Relaxed structures: WS2 on GeBi2Te4

In the stack, the two sheets are strained by up to about 3% to share a cell.

The stack (Bi8Ge4S14Te16W7), relaxed in r2SCAN+rVV10:
49
Lattice="8.5209 0 0 -4.2605 7.3793 0 0 0 31.6681" pbc="T T F"
Te 0 0 6.964
Te 4.261 0 6.964
Te -2.13 3.69 6.964
Te 2.13 3.69 6.964
Bi 2.13 1.23 8.731
Bi 6.391 1.23 8.731
Bi 0 4.92 8.732
Bi 4.26 4.92 8.731
Te 0 2.46 10.848
Te 4.261 2.46 10.849
Te -2.13 6.149 10.848
Te 2.13 6.149 10.848
Ge 0 0.001 12.504
Ge -2.13 3.689 12.502
Ge 2.131 3.691 12.503
Ge -0.001 7.378 12.503
Te 2.128 1.228 14.156
Te 6.394 1.23 14.155
Te 0.001 4.921 14.158
Te 4.259 4.921 14.156
Bi -0.002 2.457 16.271
Bi 4.262 2.46 16.266
Bi -2.132 6.151 16.274
Bi 2.132 6.152 16.271
Te 0.002 0.004 18.047
Te 4.251 0.005 18.04
Te 2.143 3.69 18.03
Te 6.385 3.681 18.043
S 2.137 0.522 21.547
S 4.569 2.629 21.549
S -0.909 1.581 21.552
S 1.52 3.686 21.571
S -1.511 4.743 21.561
S 3.96 5.786 21.553
S 0.925 6.842 21.563
W 0.31 0.17 23.097
W 5.788 1.225 23.102
W 2.743 2.276 23.102
W -0.301 3.333 23.11
W 5.18 4.386 23.102
W 2.138 5.44 23.111
W -0.907 6.498 23.105
S 2.132 0.521 24.647
S 4.569 2.628 24.649
S -0.908 1.572 24.65
S 1.528 3.681 24.657
S -1.518 4.74 24.655
S 3.967 5.793 24.65
S 0.919 6.849 24.654
